Relaxed crystal structures

LiSc2Al3 (P-3m1), relaxed in PBE:
{"group": "P-3m1", "cell": {"a": 4.695, "c": 5.801}, "sites": [["Li", "1a", 0, 0, 0], ["Sc", "2d", "1/3", "2/3", 0.3277], ["Al", "1b", 0, 0, 0.5], ["Al", "2d", "1/3", "2/3", 0.8386]]}

LiSc2Al3 (P63/mmc), relaxed in PBE:
{"group": "P6_3/mmc", "cell": {"a": 5.431, "c": 8.531}, "sites": [["Sc", "4f", "1/3", "2/3", 0.0676], ["Li", "2a", 0, 0, 0], ["Al", "6h", 0.8304, 0.6608, 0.25]]}

LiSc2Al3 (R-3m), relaxed in r2SCAN:
{"group": "R-3m", "cell": {"a": 5.416, "c": 12.751}, "sites": [["Sc", "6c", 0, 0, 0.3776], ["Li", "3a", 0, 0, 0], ["Al", "9d", 0.5, 0, 0.5]]}

LiSc3Al2 (P-3m1), relaxed in PBE:
{"group": "P-3m1", "cell": {"a": 4.821, "c": 5.925}, "sites": [["Li", "1a", 0, 0, 0], ["Al", "2d", "1/3", "2/3", 0.319], ["Sc", "1b", 0, 0, 0.5], ["Sc", "2d", "1/3", "2/3", 0.8293]]}

LiSc3Al2 (P-3m1), relaxed in r2SCAN:
{"group": "P-3m1", "cell": {"a": 4.817, "c": 5.919}, "sites": [["Li", "1a", 0, 0, 0], ["Al", "2d", "1/3", "2/3", 0.319], ["Sc", "1b", 0, 0, 0.5], ["Sc", "2d", "1/3", "2/3", 0.8292]]}

YMgAl (P-62m), relaxed in PBE:
{"group": "P-62m", "cell": {"a": 7.37, "c": 4.547}, "sites": [["Y", "3f", 0.5674, 0, 0], ["Mg", "3g", 0.2416, 0, 0.5], ["Al", "2d", "1/3", "2/3", 0.5], ["Al", "1a", 0, 0, 0]]}

Sc2AgAl3 (P63/mmc), relaxed in r2SCAN:
{"group": "P6_3/mmc", "cell": {"a": 5.403, "c": 8.578}, "sites": [["Sc", "4f", "1/3", "2/3", 0.069], ["Ag", "2a", 0, 0, 0], ["Al", "6h", 0.8289, 0.6578, 0.25]]}

LiSc3Al2 (P4/nmm), relaxed in r2SCAN:
{"group": "P4/nmm", "origin": 1, "cell": {"a": 4.777, "c": 10.383}, "sites": [["Sc", "2a", 0, 0, 0], ["Sc", "4f", 0, 0, 0.3347], ["Li", "2c", 0, 0.5, 0.1681], ["Al", "2c", 0, 0.5, 0.8359], ["Al", "2c", 0, 0.5, 0.4971]]}
